Relaxed structures from a DFT study of N on C's site at the Si core of the basal 30° Shockley partial in SiC (P63mc)

They can include metastable forms and reference structures, such as a clean host or a free molecule. Learned potentials proposed many of the starting structures, and made any amorphous part.

The defect in the dipole's cell (C447NSi448, charge +1), relaxed in r2SCAN:
896
Lattice="19.1785 -20.1684 -0.681 18.2296 20.1684 0.7312 0 0 12.3107" pbc="T T T"
Si 11.869 0.265 0.047
Si 20.816 -2.2 0.135
C 15.396 -0.33 0.088
C 17.269 -17.958 0.19
Si 20.835 -17.332 0.194
C 20.886 -15.442 0.248
C 20.897 -5.353 0.243
Si 19.104 -4.729 0.23
C 19.053 -2.834 0.16
C 24.435 -2.798 0.188
Si 15.491 -2.219 0.194
Si 26.205 -2.133 0.192
C 15.551 -15.436 0.285
Si 19.114 -14.808 0.259
C 19.14 -12.914 0.29
C 24.501 -12.925 0.314
Si 15.585 -12.288 0.325
Si 20.926 -12.289 0.291
C 15.592 -10.405 0.325
C 20.932 -10.398 0.303
Si 17.369 -9.772 0.303
Si 22.713 -9.763 0.324
C 17.361 -7.88 0.285
C 22.706 -7.86 0.318
Si 15.582 -7.261 0.299
Si 20.917 -7.244 0.285
C 15.562 -5.376 0.273
Si 13.781 -4.756 0.312
Si 24.471 -4.696 0.279
C 13.742 -2.863 0.276
Si 10.25 -2.318 0.337
C 13.805 -12.906 0.365
C 10.257 -10.392 0.428
C 26.288 -10.401 0.385
Si 12.037 -9.774 0.376
C 12.033 -7.893 0.357
Si 10.253 -7.285 0.418
Si 26.285 -7.212 0.393
C 10.249 -5.414 0.422
C 26.282 -5.293 0.361
Si 28.071 -9.769 0.451
C 28.067 -7.853 0.477
Si 8.479 -4.784 0.496
Si 29.896 -4.704 0.542
C 8.486 -2.906 0.535
C 31.672 -5.346 0.595
C 29.94 -2.787 0.605
Si 4.998 -2.221 0.65
Si 8.666 0.248 0.592
C 3.219 -2.845 0.665
Si 31.762 -2.198 0.687
C 5.072 -0.327 0.748
C 31.865 -0.301 0.846
Si 3.325 0.313 0.776
Si 35.423 0.322 0.835
Si 30.151 0.351 0.883
C 3.424 2.203 0.872
Si 7.05 2.788 0.938
C 8.847 2.116 0.989
C 30.196 2.224 1.037
Si 33.744 2.848 0.959
C 7.09 4.686 0.996
Si 5.303 5.338 0.964
Si 7.112 7.86 1.04
Si 28.48 2.974 1.143
Si 10.698 5.297 1.122
Si 32.019 5.375 1.07
C 10.69 7.213 1.124
C 28.491 4.822 1.165
Si 26.709 5.42 1.242
C 26.709 7.295 1.233
Si 12.473 7.853 1.206
Si 28.487 7.905 1.173
C 12.465 9.755 1.216
Si 24.926 10.4 1.228
C 24.929 12.28 1.224
Si 12.473 12.921 1.246
C 25.002 2.251 1.319
C 12.498 4.685 1.259
C 23.184 4.751 1.324
Si 16.077 5.35 1.328
Si 21.404 5.373 1.344
C 16.053 7.247 1.284
C 21.385 7.264 1.31
Si 17.828 7.876 1.305
Si 23.154 7.896 1.285
C 17.818 9.766 1.292
C 23.15 9.775 1.267
Si 14.249 10.389 1.261
Si 19.597 10.399 1.292
C 14.253 12.292 1.281
C 19.604 12.292 1.299
Si 17.829 12.914 1.307
Si 23.159 12.909 1.27
C 17.853 14.805 1.338
C 23.174 14.792 1.3
Si 16.083 15.436 1.337
Si 21.411 15.431 1.336
Si 25.069 0.355 1.438
C 14.341 2.19 1.423
C 19.708 2.216 1.43
Si 12.524 2.786 1.355
Si 17.917 2.837 1.428
Si 23.221 2.866 1.374
C 17.866 4.726 1.359
C 16.132 17.333 1.398
Si 17.924 17.963 1.415
C 23.348 -0.299 1.533
Si 19.806 0.321 1.537
C 18 19.859 1.494
C 18.061 -0.322 1.576
Si 14.452 0.299 1.601
C 19.93 -17.959 1.719
Si 18.169 -17.328 1.738
C 16.394 -2.846 1.733
C 21.732 -2.822 1.697
Si 18.149 -2.21 1.687
Si 23.499 -2.184 1.691
C 12.663 -0.351 1.695
C 18.215 -15.44 1.792
Si 16.448 -14.804 1.823
Si 21.793 -14.815 1.797
C 21.818 -12.915 1.828
Si 18.252 -12.289 1.834
C 18.259 -10.402 1.84
Si 20.038 -9.768 1.839
C 14.694 -7.882 1.847
C 20.03 -7.872 1.825
Si 18.247 -7.253 1.817
C 18.225 -5.365 1.781
C 23.582 -5.333 1.82
Si 16.44 -4.739 1.793
Si 21.78 -4.719 1.776
C 27.216 -2.7 1.821
Si 12.828 -2.234 1.808
C 16.47 -12.914 1.855
Si 12.924 -12.274 1.914
Si 23.606 -12.294 1.85
C 12.927 -10.399 1.907
C 23.61 -10.395 1.869
Si 14.702 -9.771 1.867
Si 25.393 -9.76 1.914
C 25.388 -7.846 1.92
Si 12.913 -7.266 1.884
Si 23.596 -7.231 1.862
C 12.894 -5.38 1.868
Si 11.113 -4.758 1.944
Si 27.193 -4.659 1.905
Si 9.364 -9.774 1.975
C 9.362 -7.899 1.962
Si 7.589 -7.276 2.022
Si 28.966 -7.228 2.033
C 7.598 -5.401 2.045
C 28.976 -5.313 2.05
C 11.067 -2.832 1.951
Si 5.838 -4.75 2.105
Si 7.665 -2.259 2.117
Si 29.047 -2.195 2.136
Si 32.585 -4.725 2.157
C 5.875 -2.856 2.163
C 32.633 -2.825 2.225
Si 2.349 -2.209 2.215
C 7.826 -0.367 2.195
Si 34.437 -2.203 2.264
C 2.418 -0.314 2.292
Si 0.667 0.319 2.314
Si 6.025 0.288 2.277
Si 27.637 0.546 2.335
N 29.279 -0.28 2.447
C 34.518 -0.307 2.363
Si 32.769 0.335 2.398
C 6.125 2.175 2.444
Si 4.344 2.82 2.429
C 32.846 2.219 2.494
C 4.394 4.714 2.487
Si 9.781 2.728 2.62
Si 31.1 2.865 2.567
C 9.791 4.647 2.626
C 31.124 4.746 2.614
Si 8.001 5.31 2.559
C 8.008 7.223 2.585
C 27.633 2.348 2.709
Si 29.37 5.42 2.696
C 29.376 7.293 2.704
Si 9.793 7.849 2.653
C 9.787 9.757 2.679
Si 11.57 10.391 2.745
Si 25.851 2.912 2.83
C 25.833 4.783 2.8
Si 13.396 5.329 2.8
Si 24.055 5.395 2.847
C 13.376 7.232 2.76
C 24.045 7.279 2.822
Si 15.155 7.866 2.811
Si 20.494 7.885 2.847
Si 25.818 7.904 2.778
C 15.144 9.76 2.807
C 20.486 9.77 2.83
C 25.816 9.776 2.759
Si 16.926 10.394 2.829
Si 22.262 10.402 2.81
C 11.569 12.303 2.771
C 16.932 12.292 2.842
C 22.268 12.29 2.811
Si 15.154 12.914 2.829
Si 20.496 12.915 2.839
C 11.607 2.136 2.897
C 22.358 2.229 2.932
C 15.192 4.714 2.868
C 20.528 4.736 2.895
Si 18.745 5.361 2.891
C 18.722 7.255 2.851
C 15.178 14.808 2.86
C 20.516 14.801 2.869
Si 18.75 15.435 2.887
C 18.794 17.33 2.944
C 26.082 -0.251 3
C 17.039 2.206 2.977
Si 15.239 2.824 2.951
Si 20.576 2.848 2.954
C 15.405 -0.334 3.133
C 20.701 -0.312 3.095
Si 17.15 0.311 3.09
Si 22.445 0.336 3.051
C 19.051 -2.834 3.24
Si 20.813 -2.199 3.215
C 17.269 -17.957 3.267
Si 20.837 -17.332 3.27
C 20.887 -15.442 3.326
Si 19.114 -14.808 3.336
C 15.563 -5.376 3.347
C 20.896 -5.353 3.322
Si 19.103 -4.729 3.309
C 13.743 -2.867 3.333
C 24.452 -2.787 3.263
Si 15.491 -2.222 3.259
Si 26.233 -2.124 3.292
Si 11.792 0.255 3.296
C 15.552 -15.435 3.362
C 13.806 -12.906 3.442
C 19.14 -12.914 3.368
C 24.499 -12.922 3.391
Si 15.585 -12.288 3.401
Si 20.926 -12.29 3.369
C 15.592 -10.405 3.4
C 20.932 -10.398 3.38
Si 17.369 -9.772 3.379
Si 22.713 -9.764 3.402
C 12.033 -7.893 3.434
C 17.362 -7.88 3.361
C 22.705 -7.862 3.396
Si 15.582 -7.261 3.377
Si 20.917 -7.245 3.363
C 26.284 -5.295 3.434
Si 13.782 -4.758 3.385
Si 24.477 -4.692 3.356
C 10.257 -10.391 3.506
C 26.288 -10.402 3.462
Si 12.037 -9.774 3.452
Si 28.071 -9.769 3.528
Si 10.253 -7.287 3.486
Si 26.285 -7.213 3.468
C 10.248 -5.416 3.492
C 28.067 -7.852 3.554
Si 8.476 -4.79 3.585
Si 29.892 -4.7 3.622
C 8.474 -2.917 3.646
Si 10.229 -2.316 3.598
C 31.669 -5.343 3.673
C 3.219 -2.844 3.736
C 29.927 -2.776 3.682
Si 5 -2.221 3.719
Si 31.754 -2.191 3.768
C 5.081 -0.326 3.791
Si 3.329 0.312 3.833
Si 8.594 0.263 3.841
C 31.84 -0.294 3.913
Si 35.424 0.323 3.913
C 3.427 2.202 3.947
Si 30.112 0.364 4.019
Si 7.036 2.803 4.023
Si 33.744 2.849 4.038
Si 5.3 5.344 4.042
C 8.812 2.139 4.086
C 30.2 2.233 4.101
C 7.082 4.696 4.075
Si 32.02 5.375 4.147
Si 7.111 7.86 4.118
C 10.218 -0.506 4.16
Si 28.471 2.931 4.236
C 28.486 4.799 4.245
Si 10.7 5.297 4.197
C 10.691 7.213 4.2
C 12.503 4.689 4.33
Si 26.711 5.416 4.321
C 26.71 7.293 4.31
Si 12.473 7.852 4.283
Si 28.486 7.908 4.251
C 12.465 9.755 4.293
C 23.15 9.776 4.343
Si 14.249 10.39 4.339
Si 24.927 10.401 4.305
C 24.929 12.281 4.3
Si 12.471 12.923 4.325
Si 23.159 12.909 4.345
C 25 2.259 4.392
Si 12.537 2.796 4.426
Si 23.222 2.867 4.449
C 17.865 4.725 4.438
C 23.184 4.752 4.401
Si 16.076 5.348 4.406
Si 21.404 5.374 4.421
C 16.052 7.246 4.362
C 21.385 7.264 4.388
Si 17.828 7.876 4.383
Si 23.154 7.897 4.362
C 17.818 9.765 4.37
Si 19.597 10.399 4.37
C 14.252 12.294 4.359
C 19.603 12.292 4.377
Si 17.828 12.914 4.385
C 17.852 14.805 4.416
C 23.174 14.792 4.373
Si 16.083 15.437 4.415
Si 21.411 15.431 4.412
Si 25.114 0.371 4.506
C 14.358 2.192 4.495
C 19.705 2.215 4.508
Si 17.915 2.835 4.507
C 16.132 17.333 4.475
Si 17.925 17.963 4.493
C 23.368 -0.29 4.587
Si 19.796 0.32 4.616
C 18 19.859 4.572
C 18.042 -0.32 4.657
Si 14.537 0.298 4.663
C 19.932 -17.96 4.796
Si 18.169 -17.329 4.815
C 16.383 -2.843 4.812
C 21.735 -2.82 4.771
Si 18.142 -2.209 4.765
Si 23.504 -2.175 4.764
C 12.848 -0.366 4.752
C 18.215 -15.44 4.87
Si 16.447 -14.804 4.902
Si 21.789 -14.811 4.875
C 16.47 -12.913 4.932
C 21.817 -12.913 4.906
Si 18.252 -12.289 4.912
Si 23.606 -12.294 4.929
C 18.259 -10.402 4.918
C 23.61 -10.395 4.947
Si 14.707 -9.777 4.945
Si 20.038 -9.768 4.916
C 14.705 -7.894 4.925
C 20.029 -7.872 4.903
Si 18.245 -7.253 4.895
Si 23.597 -7.231 4.937
C 12.928 -5.419 4.945
C 18.222 -5.364 4.859
C 23.583 -5.334 4.894
Si 16.435 -4.738 4.872
Si 21.783 -4.717 4.853
C 27.195 -2.733 4.901
Si 12.874 -2.261 4.882
Si 12.924 -12.274 4.991
C 12.928 -10.398 4.984
Si 25.393 -9.76 4.991
C 9.365 -7.891 5.041
C 25.389 -7.845 4.997
Si 12.93 -7.286 4.961
Si 11.154 -4.837 5.018
Si 27.186 -4.662 4.985
C 11.167 -3.008 5.021
Si 9.366 -9.77 5.054
Si 7.588 -7.277 5.101
Si 28.966 -7.226 5.111
C 7.59 -5.405 5.125
C 28.974 -5.314 5.127
Si 5.829 -4.756 5.183
Si 32.584 -4.724 5.235
C 5.843 -2.869 5.242
Si 7.602 -2.251 5.199
Si 29.012 -2.153 5.225
C 32.632 -2.825 5.298
Si 2.355 -2.209 5.292
Si 34.435 -2.202 5.339
C 7.614 -0.357 5.295
C 2.436 -0.313 5.368
C 34.518 -0.307 5.433
Si 0.675 0.318 5.391
Si 5.928 0.304 5.368
C 29.146 -0.262 5.483
Si 32.77 0.334 5.468
C 6.1 2.189 5.524
Si 4.333 2.832 5.509
C 32.845 2.22 5.569
Si 31.098 2.864 5.643
C 4.387 4.721 5.565
Si 8.003 5.311 5.636
Si 9.8 2.741 5.687
C 9.797 4.654 5.702
C 31.124 4.748 5.689
C 8.008 7.223 5.662
Si 9.793 7.849 5.73
C 27.59 2.373 5.78
Si 29.371 5.422 5.765
C 13.374 7.23 5.839
C 29.377 7.295 5.778
C 9.787 9.757 5.757
C 25.816 9.779 5.836
Si 11.57 10.392 5.823
C 11.569 12.303 5.849
C 10.244 -0.515 5.9
Si 25.834 2.932 5.903
C 15.19 4.713 5.949
C 25.821 4.797 5.879
Si 13.393 5.326 5.881
Si 24.049 5.402 5.924
C 18.722 7.255 5.928
C 24.042 7.284 5.9
Si 15.154 7.865 5.889
Si 20.494 7.885 5.924
Si 25.817 7.906 5.855
C 15.144 9.76 5.884
C 20.487 9.771 5.907
Si 16.926 10.394 5.906
Si 22.263 10.403 5.887
C 16.931 12.291 5.919
C 22.269 12.292 5.889
Si 15.154 12.914 5.907
Si 20.497 12.915 5.916
C 15.178 14.808 5.938
C 20.518 14.803 5.947
C 11.638 2.155 5.956
C 22.362 2.229 6.009
Si 15.236 2.823 6.032
Si 20.578 2.848 6.031
C 20.53 4.735 5.972
Si 18.746 5.361 5.968
Si 18.751 15.436 5.964
C 18.797 17.331 6.022
C 25.947 -0.287 6.051
Si 22.457 0.336 6.116
Si 27.581 0.558 6.143
C 17.036 2.206 6.059
C 15.396 -0.33 6.244
C 20.709 -0.312 6.167
Si 11.869 0.265 6.203
Si 17.145 0.311 6.188
C 17.267 -17.958 6.344
Si 20.835 -17.332 6.35
C 19.053 -2.834 6.315
C 24.431 -2.801 6.342
Si 15.491 -2.219 6.35
Si 20.816 -2.2 6.29
C 15.55 -15.436 6.44
C 20.886 -15.442 6.404
Si 19.113 -14.808 6.415
C 19.14 -12.914 6.446
Si 20.925 -12.289 6.447
C 17.362 -7.88 6.441
Si 20.917 -7.245 6.44
C 15.562 -5.376 6.428
C 20.897 -5.353 6.398
Si 19.104 -4.729 6.386
Si 24.471 -4.698 6.435
C 13.742 -2.863 6.432
Si 26.204 -2.14 6.357
C 13.804 -12.906 6.52
C 24.501 -12.925 6.469
Si 15.584 -12.288 6.48
C 15.592 -10.405 6.481
C 20.932 -10.398 6.458
C 26.288 -10.401 6.54
Si 12.037 -9.774 6.532
Si 17.369 -9.772 6.458
Si 22.713 -9.763 6.479
C 12.033 -7.893 6.512
C 22.706 -7.86 6.473
Si 15.582 -7.261 6.455
Si 26.284 -7.214 6.548
C 26.28 -5.3 6.515
Si 13.781 -4.756 6.468
Si 10.25 -2.318 6.493
C 10.257 -10.392 6.583
Si 28.071 -9.768 6.606
C 28.067 -7.852 6.631
Si 10.253 -7.285 6.573
C 10.249 -5.414 6.577
C 31.672 -5.348 6.75
Si 8.479 -4.784 6.651
Si 29.896 -4.7 6.698
C 8.486 -2.906 6.691
Si 8.667 0.248 6.747
C 3.219 -2.844 6.82
C 29.937 -2.798 6.754
Si 4.998 -2.221 6.805
Si 31.752 -2.192 6.842
C 5.072 -0.327 6.903
Si 3.324 0.313 6.931
C 31.873 -0.297 6.985
Si 35.419 0.322 6.989
C 3.424 2.203 7.028
Si 30.14 0.349 7.061
C 8.847 2.116 7.145
Si 7.05 2.788 7.093
Si 33.741 2.847 7.116
Si 5.303 5.339 7.119
C 30.199 2.241 7.178
C 7.09 4.686 7.151
Si 32.017 5.374 7.225
Si 7.112 7.861 7.196
Si 28.478 2.975 7.3
C 28.489 4.827 7.319
Si 10.698 5.297 7.278
C 10.69 7.213 7.279
Si 28.487 7.905 7.329
C 12.498 4.685 7.414
Si 26.708 5.423 7.397
C 16.053 7.247 7.439
C 26.708 7.297 7.388
Si 12.473 7.853 7.361
Si 23.153 7.898 7.441
C 12.465 9.755 7.371
C 17.818 9.766 7.447
C 23.15 9.776 7.422
Si 14.249 10.389 7.417
Si 19.597 10.399 7.448
Si 24.926 10.4 7.384
C 14.253 12.292 7.436
C 24.929 12.28 7.379
Si 12.473 12.922 7.403
Si 23.159 12.909 7.425
C 24.999 2.252 7.473
Si 12.524 2.786 7.51
Si 23.221 2.866 7.529
C 17.866 4.726 7.515
C 23.183 4.752 7.479
Si 16.077 5.35 7.484
Si 21.403 5.373 7.499
C 21.384 7.264 7.466
Si 17.828 7.876 7.46
C 19.603 12.293 7.454
Si 17.828 12.914 7.463
C 17.852 14.805 7.493
C 23.174 14.792 7.456
Si 16.082 15.437 7.492
Si 21.41 15.431 7.492
Si 25.068 0.354 7.596
C 14.341 2.19 7.579
C 19.708 2.216 7.585
Si 17.918 2.837 7.583
C 16.13 17.334 7.552
Si 17.923 17.963 7.57
C 17.998 19.859 7.647
C 18.061 -0.322 7.731
C 23.342 -0.298 7.684
Si 19.807 0.321 7.692
Si 18.15 -2.21 7.842
Si 23.498 -2.183 7.846
Si 14.452 0.299 7.757
C 19.929 -17.959 7.874
Si 18.167 -17.329 7.893
C 18.213 -15.44 7.948
C 18.226 -5.365 7.937
Si 16.441 -4.739 7.949
Si 21.78 -4.719 7.932
C 16.394 -2.846 7.888
C 21.73 -2.823 7.852
C 12.663 -0.351 7.85
Si 16.446 -14.805 7.979
Si 21.793 -14.815 7.952
C 16.47 -12.914 8.01
C 21.818 -12.916 7.983
Si 18.252 -12.29 7.99
Si 23.606 -12.294 8.006
C 18.259 -10.402 7.995
C 23.61 -10.395 8.024
Si 14.702 -9.771 8.023
Si 20.038 -9.768 7.994
C 14.694 -7.882 8.003
C 20.03 -7.872 7.981
Si 12.913 -7.266 8.039
Si 18.247 -7.253 7.973
Si 23.596 -7.231 8.017
C 12.894 -5.38 8.023
C 23.582 -5.334 7.976
C 27.206 -2.722 7.972
Si 12.828 -2.234 7.963
Si 12.923 -12.276 8.07
C 12.927 -10.4 8.062
Si 9.364 -9.774 8.131
Si 25.393 -9.76 8.069
C 9.362 -7.899 8.118
C 25.388 -7.847 8.076
Si 11.114 -4.758 8.099
Si 27.19 -4.657 8.06
C 11.067 -2.832 8.107
Si 7.589 -7.276 8.178
Si 28.966 -7.226 8.188
C 7.598 -5.401 8.2
C 28.976 -5.316 8.205
Si 5.838 -4.75 8.26
Si 32.583 -4.724 8.313
C 5.875 -2.856 8.318
Si 7.665 -2.259 8.272
Si 29.048 -2.163 8.297
C 32.63 -2.824 8.379
Si 2.348 -2.208 8.37
Si 34.432 -2.202 8.418
C 7.825 -0.367 8.351
C 2.416 -0.313 8.447
Si 6.025 0.288 8.432
C 34.517 -0.306 8.517
Si 0.665 0.319 8.469
Si 27.632 0.55 8.502
C 29.271 -0.295 8.605
Si 32.763 0.33 8.553
C 6.125 2.175 8.6
C 32.843 2.218 8.649
Si 4.344 2.82 8.584
C 4.394 4.714 8.642
Si 31.093 2.862 8.72
Si 8.001 5.31 8.714
C 8.008 7.223 8.74
Si 9.781 2.728 8.775
C 9.791 4.647 8.781
C 31.123 4.747 8.77
Si 9.793 7.849 8.808
C 9.787 9.757 8.835
C 27.62 2.367 8.862
Si 29.369 5.419 8.851
C 13.376 7.232 8.916
C 29.376 7.294 8.86
Si 25.817 7.905 8.933
C 25.815 9.777 8.915
Si 11.57 10.392 8.9
C 11.57 12.302 8.926
Si 25.85 2.92 8.981
C 15.192 4.714 9.023
C 25.827 4.791 8.954
Si 13.396 5.329 8.955
Si 18.745 5.361 9.046
Si 24.053 5.398 9.001
C 18.722 7.255 9.006
C 24.043 7.282 8.977
Si 15.155 7.866 8.966
Si 20.493 7.885 9.002
C 15.144 9.76 8.962
C 20.486 9.77 8.985
Si 16.926 10.394 8.984
Si 22.262 10.403 8.965
C 16.932 12.292 8.997
C 22.268 12.291 8.967
Si 15.154 12.914 8.985
Si 20.496 12.915 8.994
C 15.178 14.808 9.016
C 20.516 14.802 9.025
Si 18.75 15.435 9.042
C 26.056 -0.247 9.149
C 11.607 2.136 9.052
C 17.039 2.206 9.132
C 22.358 2.229 9.088
Si 15.239 2.824 9.106
Si 20.576 2.848 9.11
C 20.528 4.736 9.05
C 18.793 17.33 9.099
Si 17.15 0.311 9.245
Si 22.445 0.336 9.204
C 15.405 -0.334 9.288
C 20.701 -0.312 9.251
C 17.267 -17.958 9.423
Si 20.836 -17.333 9.425
C 19.051 -2.834 9.396
C 24.449 -2.787 9.418
Si 15.492 -2.222 9.415
Si 20.813 -2.2 9.37
Si 26.233 -2.118 9.434
C 15.551 -15.437 9.518
C 20.887 -15.442 9.481
Si 19.114 -14.809 9.491
C 19.14 -12.914 9.523
C 24.499 -12.922 9.547
Si 20.925 -12.29 9.524
C 20.932 -10.398 9.536
Si 17.369 -9.772 9.535
C 17.362 -7.88 9.517
Si 15.582 -7.261 9.532
Si 20.917 -7.245 9.518
C 15.563 -5.376 9.502
C 20.896 -5.354 9.478
Si 13.783 -4.758 9.54
Si 19.103 -4.729 9.465
Si 24.477 -4.691 9.512
C 13.743 -2.867 9.489
Si 11.792 0.255 9.451
C 13.805 -12.908 9.598
Si 15.585 -12.289 9.557
C 15.592 -10.405 9.555
C 26.288 -10.401 9.618
Si 12.037 -9.774 9.608
Si 22.713 -9.764 9.557
C 12.033 -7.894 9.589
C 22.705 -7.862 9.552
Si 10.253 -7.287 9.641
Si 26.285 -7.213 9.624
C 10.248 -5.416 9.648
C 26.283 -5.298 9.591
C 10.257 -10.391 9.662
Si 28.071 -9.768 9.684
C 28.067 -7.853 9.709
Si 8.476 -4.79 9.74
C 31.673 -5.35 9.828
Si 29.895 -4.703 9.778
C 8.474 -2.917 9.801
C 29.937 -2.804 9.846
Si 10.229 -2.316 9.753
C 3.219 -2.844 9.891
Si 5 -2.221 9.874
Si 31.75 -2.19 9.925
C 5.081 -0.326 9.946
Si 3.328 0.312 9.988
Si 8.593 0.263 9.996
C 31.86 -0.295 10.085
Si 35.421 0.321 10.069
C 3.426 2.202 10.102
Si 30.109 0.352 10.151
C 8.812 2.139 10.241
Si 7.036 2.803 10.178
Si 33.741 2.846 10.192
C 7.082 4.696 10.23
Si 5.3 5.344 10.198
C 10.218 -0.506 10.315
C 30.204 2.236 10.265
Si 32.018 5.372 10.303
Si 7.111 7.86 10.274
Si 28.474 2.928 10.384
C 28.485 4.799 10.402
Si 10.7 5.297 10.352
C 10.691 7.213 10.355
Si 12.473 7.852 10.439
Si 28.486 7.907 10.407
C 12.465 9.755 10.449
C 25 2.262 10.547
C 12.503 4.689 10.485
Si 26.711 5.416 10.475
C 16.052 7.246 10.517
C 21.385 7.265 10.543
C 26.709 7.293 10.466
Si 17.828 7.876 10.538
Si 23.153 7.898 10.518
C 17.818 9.765 10.525
C 23.15 9.776 10.499
Si 14.249 10.389 10.494
Si 19.597 10.399 10.526
Si 24.927 10.401 10.461
C 14.253 12.291 10.514
C 19.604 12.292 10.533
C 24.929 12.281 10.455
Si 12.474 12.921 10.48
Si 17.829 12.914 10.541
Si 23.159 12.909 10.501
C 23.174 14.792 10.529
Si 12.537 2.796 10.581
Si 23.223 2.868 10.604
C 17.865 4.725 10.593
C 23.183 4.753 10.556
Si 16.076 5.348 10.562
Si 21.404 5.374 10.576
C 17.852 14.805 10.572
Si 16.083 15.437 10.57
Si 21.41 15.431 10.567
C 16.131 17.333 10.63
Si 17.923 17.963 10.648
C 23.367 -0.289 10.746
Si 25.111 0.374 10.653
C 14.358 2.192 10.651
C 19.705 2.215 10.664
Si 17.915 2.835 10.662
C 17.999 19.859 10.729
C 18.043 -0.32 10.813
Si 14.537 0.298 10.819
Si 19.797 0.32 10.772
C 21.735 -2.82 10.927
Si 18.143 -2.209 10.921
Si 23.504 -2.174 10.917
C 12.848 -0.366 10.907
C 19.932 -17.96 10.951
Si 18.169 -17.329 10.97
C 18.215 -15.44 11.025
Si 21.79 -14.811 11.03
C 18.222 -5.364 11.015
Si 16.435 -4.738 11.027
Si 21.783 -4.717 11.008
C 16.383 -2.843 10.967
Si 12.874 -2.261 11.037
Si 16.447 -14.805 11.056
C 16.47 -12.913 11.088
C 21.817 -12.913 11.061
Si 12.924 -12.274 11.147
Si 18.252 -12.289 11.067
Si 23.606 -12.293 11.084
C 12.928 -10.398 11.14
C 18.259 -10.402 11.073
C 23.61 -10.395 11.103
Si 14.707 -9.777 11.1
Si 20.038 -9.768 11.072
Si 25.394 -9.76 11.147
C 14.705 -7.895 11.08
C 20.029 -7.872 11.059
Si 12.93 -7.286 11.117
Si 18.245 -7.253 11.05
Si 23.597 -7.231 11.093
C 12.928 -5.419 11.1
C 23.584 -5.333 11.051
Si 27.188 -4.659 11.137
C 27.199 -2.728 11.054
Si 9.365 -9.77 11.209
C 9.365 -7.891 11.196
C 25.389 -7.844 11.154
Si 11.154 -4.837 11.174
C 11.168 -3.008 11.176
Si 7.588 -7.277 11.257
Si 28.966 -7.227 11.267
C 7.59 -5.405 11.281
C 28.974 -5.317 11.285
Si 5.829 -4.756 11.338
Si 32.585 -4.726 11.388
C 5.843 -2.869 11.398
Si 7.602 -2.251 11.354
Si 2.355 -2.209 11.447
Si 29.02 -2.155 11.368
C 32.636 -2.828 11.455
Si 34.437 -2.203 11.496
C 7.614 -0.357 11.451
C 2.436 -0.313 11.524
Si 0.675 0.318 11.547
Si 5.928 0.304 11.523
C 34.521 -0.308 11.597
Si 32.773 0.331 11.622
C 29.169 -0.269 11.677
C 6.1 2.189 11.68
C 32.846 2.217 11.729
Si 4.333 2.832 11.664
C 4.387 4.721 11.72
Si 9.8 2.741 11.842
Si 31.098 2.859 11.793
Si 8.003 5.311 11.791
C 8.008 7.223 11.818
C 27.594 2.366 11.94
C 9.797 4.654 11.858
C 31.123 4.743 11.851
Si 29.37 5.421 11.919
C 29.377 7.293 11.934
Si 9.793 7.849 11.886
C 9.787 9.757 11.912
C 25.823 4.795 12.034
Si 13.393 5.326 12.036
C 13.374 7.23 11.995
Si 15.154 7.865 12.044
Si 25.817 7.905 12.01
C 15.144 9.759 12.039
C 25.817 9.778 11.992
Si 11.57 10.391 11.978
Si 22.263 10.403 12.043
C 11.569 12.302 12.004
C 22.269 12.292 12.044
C 10.244 -0.515 12.055
C 11.638 2.155 12.111
Si 25.836 2.929 12.056
C 15.19 4.713 12.104
C 20.53 4.735 12.127
Si 18.746 5.361 12.123
Si 24.05 5.401 12.079
C 18.722 7.255 12.084
C 24.043 7.283 12.055
Si 20.494 7.885 12.08
C 20.487 9.77 12.063
Si 16.926 10.393 12.062
C 16.932 12.291 12.075
Si 15.154 12.913 12.062
Si 20.497 12.915 12.072
C 15.179 14.807 12.093
C 20.518 14.802 12.102
Si 18.751 15.436 12.12
C 25.955 -0.279 12.208
C 17.036 2.206 12.214
C 22.363 2.229 12.165
Si 15.236 2.823 12.187
Si 20.578 2.848 12.187
C 18.797 17.331 12.177
C 20.711 -0.311 12.324
Si 17.145 0.312 12.343
Si 22.458 0.337 12.271
Si 27.597 0.549 12.291
